Relaxed structures from a DFT study of a regular Ga-O bond near the interface of amorphous HfO2 on amorphous InGaZnO4

They can include metastable forms and reference structures, such as a clean host or a free molecule. Learned potentials proposed many of the starting structures, and made any amorphous part.

A reaction's end (FGa20HHf40In20O160Zn20), relaxed in r2SCAN:
262
Lattice="11 0 0 0 11 0 0 0 26.3517" pbc="T T T"
O 7.885 1.063 0.057
O 6.054 8.405 0.113
In 1.729 9.327 0.236
O 4.373 5.716 0.43
O 5.187 0.097 0.46
Ga 0.871 4.347 0.719
O 3.438 8.272 0.665
In 9.546 2.167 0.9
O 10.375 5.604 0.865
Zn 5.231 2.038 1
O 0.21 7.968 1.122
O 7.628 9.798 1.532
Zn 6.958 7.49 1.605
O 7.172 5.428 1.689
In 4.848 9.572 1.815
O 0.739 10.307 1.843
In 1.88 1.06 1.898
In 9.691 9.561 1.859
O 0.734 2.847 1.976
O 1.834 5.366 2.006
Zn 7.267 0.616 2.072
O 3.651 2.175 2.197
Ga 8.994 5.52 2.21
In 3.642 6.594 2.212
O 8.773 7.46 2.296
O 6.619 2.436 2.355
Ga 0.656 6.786 2.484
O 9.224 3.678 2.632
O 9.252 0.878 2.656
O 5.346 7.756 2.803
O 3.203 10.469 2.803
Zn 2.969 3.785 2.944
Zn 6.196 4.219 2.935
O 1.995 7.842 3.128
O 5.84 10.869 3.393
O 4.511 4.896 3.491
O 10.451 5.943 3.634
Ga 1.63 9.637 3.56
Zn 4.229 0.952 3.707
In 0.1 3.859 3.786
Zn 8.159 2.462 3.853
O 10.308 9.294 3.92
O 1.218 0.637 4.084
O 7.627 5.99 4.537
In 9.092 7.605 4.511
In 10.187 0.378 4.592
O 1.984 3.996 4.614
In 5.753 7.175 4.787
Ga 6.818 10.375 4.841
O 6.771 3.27 5.026
O 3.641 6.793 4.974
O 7.262 8.646 4.987
O 8.16 0.661 5.232
O 10.173 2.651 5.182
O 3.738 1.747 5.389
O 2.1 9.474 5.402
In 3.616 4.79 5.636
Ga 7.244 4.811 5.899
In 2.022 0.621 6.08
Zn 5.431 2.149 6.069
Ga 2.97 8.024 6.11
O 5.95 0.064 6.332
O 5.61 5.579 6.352
O 9.878 7.532 6.467
O 10.952 10.74 6.49
O 4.731 8.427 6.747
Zn 0.35 8.811 6.78
Ga 10.627 3.074 6.927
Ga 7.741 0.953 7.082
O 0.067 4.786 7.416
O 8.335 4.899 7.383
O 1.77 7.467 7.361
Ga 4.854 10.113 7.478
O 0.99 1.929 7.573
Ga 9.757 6.108 7.575
O 6.482 2.229 7.687
O 9.198 2.16 7.748
O 3.262 4.499 7.681
O 3.121 10.705 7.708
Zn 5.447 6.893 7.801
Zn 1.73 5.659 8.116
O 8.453 10.585 8.093
In 10.395 0.411 8.443
O 7.105 7.249 8.73
O 0.566 9.558 8.836
In 7.799 3.452 8.899
O 5.731 10.387 9.049
Zn 2.057 2.244 9.103
O 10.193 6.748 9.32
In 7.528 9.165 9.261
Ga 2.359 9.983 9.267
Zn 5.534 1.342 9.429
O 3.97 2.556 9.444
Ga 4.236 4.437 9.408
O 4.455 6.349 9.371
O 6.145 4.435 9.995
O 3.647 8.892 9.988
O 2.058 5.671 10.077
Ga 10.861 8.383 10.092
O 2.149 0.465 10.283
O 7.21 1.92 10.268
O 10.101 0.971 10.42
O 9.043 3.996 10.508
In 6.287 6.575 10.614
Ga 3.103 7.17 10.597
O 9.236 9.098 10.628
Ga 9.613 5.726 10.75
O 1.389 2.783 10.889
O 1.364 8.073 11.116
O 6.478 8.798 11.127
Ga 4.898 9.859 11.12
O 5.055 0.693 11.331
In 8.321 0.592 11.357
Zn 0.655 0.579 11.543
In 3.399 1.911 11.542
O 3.617 4.168 11.499
Ga 1.653 4.485 11.491
O 8.176 6.451 11.619
Zn 6.708 3.287 11.678
O 10.936 5.191 11.918
O 4.519 6.782 11.95
In 9.749 3.248 12.374
In 8.538 8.446 12.565
O 0.226 10.004 12.612
Ga 4.435 5.138 12.847
O 4.191 9.428 12.782
O 7.889 2.147 12.885
O 6.242 4.592 13.048
Ga 1.022 8.381 12.988
O 8.129 10.513 13.081
O 10.701 1.61 13.173
O 2.583 1.018 13.251
O 1.987 6.726 13.431
O 10.376 7.485 13.357
Zn 5.435 8.159 13.444
O 1.349 3.946 13.497
Zn 7.761 5.803 13.673
F 4.16 3.334 13.794
O 7.178 7.63 13.856
O 9.42 4.585 13.972
Zn 10.19 10.695 13.988
Hf 0.245 5.719 14.082
Zn 3.281 10.362 14.144
Hf 1.303 2.106 14.313
Hf 7.467 0.987 14.663
O 4.335 5.659 14.669
O 1.837 8.88 14.733
H 3.352 3.119 15.01
Hf 2.99 7.151 15.239
O 5.819 2.219 15.253
Hf 5.661 4.236 15.33
O 4.684 8.272 15.318
O 0.67 0.327 15.487
O 8.978 10.886 15.479
O 7.356 5.171 15.604
O 8.552 2.375 15.69
O 2.941 2.633 15.775
O 1.683 5.631 15.821
O 6.137 10.798 15.753
O 0.209 2.816 15.924
O 10.233 6.03 15.876
O 3.333 10.77 16.036
Hf 9.185 4.307 16.162
Hf 4.664 1.152 16.593
Hf 10.064 1.188 16.598
Hf 1.322 9.753 16.691
Hf 5.862 8.999 16.755
O 7.538 7.998 16.924
O 2.4 7.86 17.124
O 10.808 8.277 17.116
O 5.383 4.318 17.286
Hf 0.608 6.432 17.419
Hf 1.76 3.393 17.462
O 10.876 4.35 17.641
O 10.503 10.622 17.833
O 8.3 4.638 17.933
O 5.096 7.433 17.924
O 5.949 1.503 18.086
Hf 6.752 6.115 18.137
Hf 9.048 8.755 18.137
O 3.498 2.267 18.199
O 9.334 1.984 18.309
O 2.258 10.281 18.337
O 5.079 10 18.433
O 2.107 5.146 18.543
O 1.042 2.016 18.629
O 7.958 10.388 18.576
Hf 3.543 8.531 18.995
Hf 5.231 3.246 19.134
O 8.115 7.197 19.208
Hf 9.822 3.787 19.294
O 10.592 6.16 19.295
Hf 9.674 0.419 19.65
Hf 2.574 0.859 19.663
O 5.833 5.306 19.68
O 1.674 7.793 19.68
Hf 6.331 0.272 19.765
O 9.984 8.956 19.97
O 6.839 2.544 20.194
O 4.561 1.289 20.355
Hf 1.379 5.787 20.363
O 8.626 4.792 20.512
O 0.526 0.184 20.596
O 4.267 7.62 20.643
O 3.01 9.948 20.6
O 0.418 4.054 20.708
O 9.704 2.213 20.759
O 4.157 3.845 20.764
O 8.111 0.191 20.935
Hf 9.258 6.696 20.903
Hf 0.798 9.14 21.03
O 2.274 2.012 21.364
O 5.989 9.925 21.431
Hf 4.666 5.737 21.571
O 0.16 7.034 21.741
Hf 7.548 3.574 21.758
Hf 0.388 2.256 21.87
O 7.923 7.834 21.868
O 2.547 5.95 21.972
Hf 4.185 9.234 22.247
Hf 4.13 2.35 22.308
O 6.501 5.227 22.27
Hf 7.905 9.784 22.399
O 2.082 8.702 22.591
O 10.076 9.567 22.561
O 4.037 0.238 22.829
O 8.938 5.611 22.844
O 6.162 2.446 22.883
O 5.083 7.395 23.082
O 4.145 4.301 23.194
O 8.725 2.889 23.265
O 0.609 0.826 23.442
Hf 1.53 6.975 23.445
O 0.413 3.413 23.514
Hf 7.244 6.73 23.559
O 8.515 0.118 24.014
O 7.243 8.771 24.114
O 3.26 2.135 24.284
Hf 9.685 4.429 24.352
Hf 10.402 10.427 24.372
O 3.963 9.277 24.504
O 6.122 0.316 24.561
Hf 7.315 2 24.578
O 0.09 6.034 24.583
O 2.95 6.346 24.692
Hf 4.124 0.253 24.861
O 5.888 5.845 24.881
O 0.615 8.638 24.881
Hf 1.199 2.073 24.995
Hf 3.991 4.355 25.164
O 8.492 6.364 25.241
Hf 4.577 7.426 25.315
O 8.223 3.624 25.606
O 5.556 3.075 25.729
Hf 7.267 10.033 25.791
O 10.795 0.812 25.914
O 10.739 3.346 25.918
Hf 10.155 7.282 25.861
O 9.299 9.258 25.902
O 2.253 3.699 26.004
O 2.38 0.397 26.104
Zn 6.815 4.815 26.253

A reaction's end (FGa20HHf40In20O160Zn20), relaxed in r2SCAN:
262
Lattice="11 0 0 0 11 0 0 0 26.3517" pbc="T T T"
O 7.867 1.044 0.06
O 6.046 8.399 0.116
In 1.722 9.316 0.234
O 4.369 5.711 0.447
O 5.177 0.087 0.464
Ga 0.871 4.345 0.72
O 3.431 8.265 0.68
In 9.522 2.172 0.889
O 10.379 5.606 0.891
Zn 5.234 2.025 1.001
O 0.205 7.971 1.125
O 7.625 9.781 1.54
Zn 6.975 7.508 1.606
O 7.178 5.434 1.702
In 4.835 9.569 1.822
O 0.742 10.301 1.849
In 1.879 1.049 1.904
In 9.693 9.574 1.864
O 0.757 2.853 1.987
O 1.839 5.372 1.994
Zn 7.269 0.606 2.063
O 3.657 2.154 2.193
Ga 8.994 5.521 2.234
In 3.638 6.598 2.227
O 6.632 2.432 2.346
O 8.785 7.465 2.311
Ga 0.649 6.776 2.476
O 9.261 0.864 2.643
O 9.226 3.672 2.636
O 5.356 7.755 2.796
O 3.197 10.451 2.837
Zn 2.939 3.771 2.896
Zn 6.192 4.21 2.913
O 1.979 7.833 3.139
O 5.842 10.872 3.382
O 4.501 4.866 3.464
O 10.454 5.94 3.646
Ga 1.605 9.625 3.572
Zn 4.226 0.945 3.714
Zn 8.156 2.458 3.846
In 0.097 3.855 3.791
O 10.332 9.307 3.935
O 1.223 0.642 4.087
O 7.657 6.004 4.548
In 9.121 7.612 4.521
In 10.196 0.393 4.602
O 1.985 3.993 4.589
In 5.786 7.198 4.767
Ga 6.845 10.396 4.819
O 3.667 6.797 4.933
O 6.773 3.283 5.016
O 7.295 8.67 4.981
O 8.174 0.695 5.22
O 10.164 2.654 5.188
O 3.739 1.765 5.386
O 2.045 9.443 5.43
In 3.65 4.781 5.553
Ga 7.26 4.814 5.896
Zn 5.447 2.16 6.049
In 2.016 0.656 6.08
Ga 2.982 8.006 6.085
O 5.965 0.113 6.284
O 5.626 5.59 6.325
O 9.909 7.53 6.479
O 10.975 10.799 6.514
O 4.752 8.469 6.662
Zn 0.369 8.829 6.745
Ga 10.613 3.073 6.93
Ga 7.763 0.984 7.081
O 0.075 4.788 7.38
O 8.338 4.881 7.394
O 1.834 7.439 7.382
Ga 4.88 10.144 7.419
O 0.999 1.974 7.589
O 3.27 4.442 7.582
Ga 9.752 6.1 7.578
O 6.482 2.247 7.694
Zn 5.549 6.978 7.709
O 3.148 10.738 7.677
O 9.207 2.179 7.799
O 8.512 10.609 8.04
Zn 1.744 5.619 8.055
In 10.437 0.422 8.512
O 7.203 7.283 8.639
O 0.553 9.471 8.763
In 7.79 3.457 8.94
O 5.785 10.408 8.958
Zn 2.061 2.409 9.077
Ga 4.253 4.527 9.231
O 4.494 6.433 9.218
In 7.583 9.212 9.207
Ga 2.33 9.974 9.172
O 10.254 6.619 9.334
Zn 5.474 1.371 9.404
O 3.946 2.683 9.58
O 6.115 4.52 9.986
O 2.308 5.483 10.042
Ga 10.882 8.287 10.024
O 3.603 8.928 9.972
O 1.863 0.424 10.141
O 7.087 1.99 10.32
O 10.006 0.91 10.498
In 6.362 6.65 10.521
Ga 3.129 7.162 10.476
O 9.268 8.994 10.539
O 8.98 3.955 10.62
Ga 9.603 5.677 10.804
O 1.494 2.796 10.92
O 6.524 8.809 11.032
O 1.362 7.967 11.101
Ga 4.922 9.752 11.104
O 4.935 0.581 11.179
In 8.184 0.667 11.42
In 3.176 1.523 11.475
Ga 1.68 4.486 11.56
O 8.186 6.469 11.636
Zn 0.501 0.388 11.666
Zn 6.714 3.408 11.719
O 4.564 6.939 11.768
O 10.977 5.157 11.91
O 3.546 4.343 12.037
In 9.81 3.19 12.478
In 8.762 8.536 12.574
O 10.856 9.739 12.633
H 3.563 3.615 12.719
O 7.863 2.211 12.927
Ga 4.558 5.581 12.929
O 4.369 9.48 12.86
Ga 0.983 8.257 12.995
O 2.124 0.529 13.051
O 6.175 4.652 13.135
O 7.907 10.529 13.085
O 10.749 1.57 13.265
F 3.658 2.412 13.443
O 10.404 7.313 13.396
O 1.297 3.871 13.525
O 2.046 6.677 13.452
Zn 7.822 5.863 13.688
Zn 5.759 8.551 13.654
O 7.376 7.725 13.87
O 9.407 4.593 13.997
Hf 0.288 5.621 14.147
Zn 3.209 10.264 14.14
Zn 10.36 10.77 14.114
Hf 1.601 2.068 14.375
Hf 7.468 0.978 14.684
O 4.264 5.574 14.742
O 1.796 8.837 14.727
O 5.774 2.275 15.177
Hf 2.989 7.162 15.29
Hf 5.661 4.253 15.402
O 4.728 8.235 15.357
O 0.727 0.298 15.541
O 9.013 10.931 15.481
O 7.332 5.23 15.639
O 8.559 2.4 15.728
O 6.125 10.819 15.75
O 1.69 5.63 15.848
O 2.957 2.586 15.868
O 0.296 2.786 15.856
O 10.236 6.01 15.909
O 3.373 10.749 16.01
Hf 9.14 4.326 16.186
Hf 4.554 1.258 16.538
Hf 10.114 1.242 16.613
Hf 1.269 9.718 16.75
Hf 5.835 9.058 16.831
O 7.495 8.03 16.955
O 2.383 7.859 17.143
O 10.79 8.243 17.154
O 5.391 4.322 17.342
Hf 1.774 3.337 17.428
Hf 0.592 6.385 17.448
O 10.85 4.288 17.627
O 10.476 10.602 17.831
O 5.061 7.425 17.946
O 8.272 4.645 17.965
O 5.859 1.482 18.068
Hf 6.719 6.125 18.177
Hf 9.027 8.753 18.151
O 9.315 1.977 18.322
O 3.47 2.295 18.29
O 2.265 10.259 18.343
O 1.016 1.908 18.539
O 5.075 9.947 18.549
O 2.082 5.14 18.55
O 7.93 10.385 18.584
Hf 3.522 8.504 19.033
Hf 5.206 3.23 19.161
O 8.104 7.191 19.222
Hf 9.802 3.79 19.305
O 10.571 6.103 19.313
Hf 9.645 0.418 19.648
Hf 2.545 0.844 19.672
O 5.814 5.31 19.724
O 1.648 7.77 19.698
Hf 6.296 0.264 19.775
O 9.969 8.925 19.984
O 6.827 2.517 20.183
O 4.545 1.272 20.389
Hf 1.371 5.754 20.373
O 8.614 4.786 20.548
O 0.496 0.175 20.604
O 2.969 9.932 20.625
O 0.418 4.012 20.701
O 4.245 7.606 20.682
O 9.673 2.207 20.771
O 4.148 3.831 20.797
O 8.094 0.176 20.942
Hf 9.248 6.694 20.922
Hf 0.779 9.126 21.052
O 2.249 2 21.367
O 5.971 9.921 21.464
Hf 4.66 5.721 21.603
Hf 7.525 3.545 21.755
O 0.15 7.011 21.753
Hf 0.362 2.231 21.877
O 7.895 7.824 21.874
O 2.534 5.922 21.988
Hf 4.107 2.33 22.321
O 6.499 5.203 22.299
Hf 4.165 9.22 22.266
Hf 7.883 9.776 22.405
O 2.066 8.679 22.611
O 10.069 9.55 22.571
O 4.008 0.221 22.844
O 6.142 2.418 22.883
O 8.945 5.635 22.872
O 5.078 7.383 23.107
O 4.138 4.287 23.218
O 8.694 2.894 23.277
O 0.601 0.81 23.452
O 0.39 3.397 23.519
Hf 1.519 6.951 23.455
Hf 7.238 6.719 23.573
O 8.505 0.111 24.016
O 7.248 8.756 24.128
O 3.245 2.117 24.296
Hf 9.677 4.419 24.36
Hf 10.387 10.416 24.378
O 3.945 9.263 24.52
O 6.109 0.297 24.563
Hf 7.29 1.99 24.587
O 0.083 6.019 24.607
O 2.942 6.333 24.707
Hf 4.11 0.24 24.871
O 5.882 5.83 24.897
O 0.6 8.626 24.889
Hf 1.189 2.064 25.003
Hf 3.995 4.346 25.184
O 8.477 6.34 25.275
Hf 4.569 7.412 25.329
O 8.231 3.596 25.637
O 5.561 3.055 25.726
Hf 7.258 10.02 25.795
O 10.779 0.811 25.92
O 10.739 3.348 25.928
Hf 10.145 7.275 25.874
O 9.291 9.252 25.912
O 2.254 3.686 26.013
O 2.367 0.385 26.114
Zn 6.848 4.829 26.256

A reaction's end (FGa20HHf40In20O160Zn20), relaxed in r2SCAN:
262
Lattice="11 0 0 0 11 0 0 0 26.3517" pbc="T T T"
O 7.917 1.034 0.076
O 6.07 8.382 0.124
In 1.74 9.291 0.242
O 4.387 5.694 0.445
O 5.202 0.075 0.481
Ga 0.881 4.324 0.712
O 3.455 8.246 0.679
O 10.375 5.572 0.85
In 9.58 2.133 0.907
Zn 5.245 2.016 1.011
O 0.218 7.933 1.127
O 7.638 9.768 1.543
Zn 6.971 7.472 1.618
O 7.183 5.407 1.698
In 4.858 9.551 1.831
In 1.888 1.033 1.88
In 9.697 9.523 1.869
O 0.745 10.274 1.852
O 0.737 2.822 1.97
O 1.838 5.345 2.006
Zn 7.282 0.592 2.076
O 3.652 2.155 2.192
Ga 9.008 5.498 2.206
In 3.65 6.574 2.219
O 8.78 7.433 2.321
O 6.614 2.406 2.393
Ga 0.667 6.764 2.496
O 9.228 3.655 2.629
O 9.264 0.847 2.659
O 5.357 7.732 2.813
O 3.208 10.454 2.812
Zn 2.964 3.761 2.938
Zn 6.202 4.203 2.942
O 2.003 7.822 3.14
O 5.845 10.846 3.402
O 4.51 4.869 3.495
O 10.458 5.92 3.64
Ga 1.631 9.623 3.553
Zn 4.243 0.946 3.704
In 0.102 3.833 3.777
Zn 8.155 2.46 3.867
O 10.31 9.267 3.937
O 1.208 0.64 4.07
In 9.1 7.582 4.545
In 10.179 0.361 4.583
O 1.979 3.983 4.612
O 7.635 5.983 4.587
In 5.768 7.168 4.796
Ga 6.815 10.372 4.862
O 3.653 6.78 4.973
O 7.269 8.645 5.01
O 6.778 3.276 5.054
O 8.152 0.672 5.231
O 10.157 2.656 5.184
O 3.741 1.756 5.381
O 2.085 9.475 5.395
In 3.625 4.769 5.616
Ga 7.243 4.806 5.952
In 2.01 0.633 6.052
Zn 5.428 2.161 6.082
Ga 2.955 8.02 6.081
O 5.934 0.085 6.338
O 5.596 5.57 6.367
O 9.86 7.522 6.527
O 10.94 10.737 6.479
O 4.704 8.458 6.724
Zn 0.336 8.807 6.783
Ga 10.618 3.095 6.919
Ga 7.736 1 7.073
O 1.77 7.466 7.347
O 0.982 1.938 7.533
O 0.043 4.797 7.454
O 8.311 4.91 7.455
Ga 4.807 10.141 7.463
O 6.487 2.264 7.707
O 3.25 4.473 7.666
Ga 9.731 6.117 7.666
O 3.076 10.735 7.704
O 9.195 2.189 7.754
Zn 5.395 6.926 7.769
Zn 1.731 5.655 8.075
O 8.426 10.622 8.078
In 10.383 0.419 8.418
O 7.058 7.301 8.677
O 0.512 9.551 8.82
Zn 2.095 2.259 9.017
In 7.846 3.454 8.974
O 5.685 10.404 9.04
In 7.488 9.205 9.231
O 4.415 6.339 9.339
Ga 2.295 9.995 9.257
Zn 5.548 1.357 9.415
O 3.986 2.561 9.414
Ga 4.286 4.423 9.35
O 10.145 6.714 9.442
O 3.614 8.898 9.912
O 6.147 4.457 10.007
O 1.987 5.721 10.051
Ga 10.784 8.416 10.109
O 2.126 0.476 10.279
O 7.19 1.933 10.304
O 10.084 1.008 10.37
In 6.255 6.616 10.544
Ga 3.043 7.208 10.542
O 9.158 9.153 10.615
O 9.004 3.98 10.676
O 1.407 2.804 10.793
Ga 9.587 5.694 10.911
O 1.325 8.113 11.074
O 6.418 8.819 11.104
Ga 4.846 9.89 11.051
In 8.352 0.605 11.346
O 5.034 0.711 11.31
Ga 1.643 4.493 11.389
Zn 0.62 0.772 11.541
In 3.355 1.896 11.493
O 3.61 4.157 11.487
O 8.089 6.498 11.602
Zn 6.655 3.272 11.718
O 4.46 6.849 11.896
O 10.971 5.082 12.1
In 8.405 8.465 12.547
O 0.203 10.093 12.489
In 9.652 3.298 12.658
O 4.042 9.475 12.691
Ga 4.326 5.24 12.772
O 7.878 2.135 12.917
Ga 0.964 8.472 12.929
O 5.965 4.43 13.134
O 8.107 10.539 13.076
O 10.919 1.783 13.201
O 10.26 7.626 13.325
O 2.748 1.21 13.364
F 1.948 3.857 13.361
O 1.819 6.776 13.393
Zn 5.303 8.273 13.391
Zn 7.324 5.843 13.714
O 7.008 7.7 13.844
O 9.02 4.908 13.868
Zn 10.181 10.733 13.929
Zn 3.223 10.43 14.099
Hf 0.035 5.898 14.161
Hf 1.49 2.157 14.583
O 4.062 5.594 14.569
Hf 7.44 0.997 14.682
O 1.802 8.951 14.674
O 0.011 3.822 14.923
O 5.79 2.268 15.164
Hf 2.879 7.248 15.173
O 0.539 0.209 15.288
O 4.617 8.29 15.284
Hf 5.182 4.153 15.485
O 8.919 10.907 15.484
O 8.617 2.439 15.655
O 6.957 5.199 15.711
O 1.508 5.846 15.738
O 6.053 10.82 15.721
O 3.303 2.97 15.837
H 0.198 3.969 15.889
Hf 8.848 4.47 16.02
O 10.011 6.15 15.952
O 3.202 10.929 15.983
O 0.914 2.131 16.542
Hf 4.609 1.227 16.565
Hf 10.071 1.188 16.581
Hf 5.829 8.994 16.724
Hf 1.308 9.822 16.697
O 7.515 8.038 16.909
O 2.384 7.949 17.096
O 10.797 8.325 17.135
O 5.235 4.282 17.443
Hf 0.553 6.454 17.42
O 10.954 4.277 17.45
Hf 1.974 3.347 17.723
O 10.557 10.687 17.826
O 8.275 4.645 17.91
O 5.066 7.409 17.881
O 5.95 1.48 18.072
Hf 6.693 6.093 18.132
Hf 9.024 8.751 18.137
O 9.419 1.992 18.311
O 3.522 2.094 18.277
O 5.098 9.951 18.438
O 2.262 10.34 18.35
O 2.1 5.261 18.549
O 7.997 10.424 18.57
Hf 3.522 8.533 18.991
O 1.161 2.316 19.191
Hf 5.288 3.183 19.221
Hf 9.922 3.81 19.214
O 10.567 6.088 19.244
O 8.095 7.188 19.187
Hf 9.685 0.443 19.671
O 5.844 5.29 19.718
O 1.629 7.831 19.673
Hf 6.356 0.231 19.759
Hf 2.613 0.833 19.783
O 9.971 8.959 19.958
O 6.901 2.502 20.216
O 4.626 1.264 20.415
O 8.635 4.751 20.429
Hf 1.39 5.849 20.385
O 0.524 0.169 20.624
O 4.247 7.576 20.619
O 3.052 9.921 20.616
O 9.702 2.255 20.755
O 4.15 3.8 20.785
O 0.369 4.183 20.818
Hf 9.247 6.628 20.87
O 8.133 0.167 20.954
Hf 0.75 9.135 21.065
O 6.02 9.866 21.415
O 2.351 1.925 21.543
Hf 4.694 5.703 21.572
O 0.145 7.037 21.725
Hf 0.442 2.315 21.813
Hf 7.674 3.539 21.764
O 7.96 7.782 21.878
O 2.565 5.932 21.987
O 6.532 5.17 22.263
Hf 4.208 9.194 22.25
Hf 4.199 2.323 22.365
Hf 7.924 9.738 22.401
O 2.092 8.681 22.59
O 10.095 9.533 22.568
O 8.943 5.5 22.799
O 4.101 0.19 22.857
O 6.245 2.432 22.899
O 5.11 7.346 23.061
O 4.179 4.275 23.216
O 8.805 2.821 23.296
O 0.582 0.83 23.43
O 0.471 3.406 23.514
Hf 7.255 6.674 23.544
Hf 1.556 6.955 23.453
O 8.529 0.072 24.025
O 7.245 8.733 24.112
O 3.32 2.098 24.335
Hf 9.721 4.396 24.354
Hf 10.424 10.419 24.372
O 3.986 9.226 24.507
O 6.149 0.297 24.59
Hf 7.365 1.967 24.585
O 0.108 6.015 24.571
O 2.966 6.331 24.705
Hf 4.152 0.204 24.884
O 5.91 5.822 24.895
O 0.629 8.616 24.885
Hf 1.222 2.048 24.969
Hf 4.013 4.326 25.185
O 8.527 6.333 25.197
Hf 4.603 7.396 25.328
O 8.246 3.605 25.606
O 5.585 3.071 25.763
Hf 7.29 9.998 25.795
O 10.831 0.782 25.922
O 10.762 3.308 25.909
Hf 10.171 7.26 25.85
O 9.314 9.227 25.91
O 2.268 3.68 26.007
O 2.398 0.343 26.108
Zn 6.828 4.772 26.265
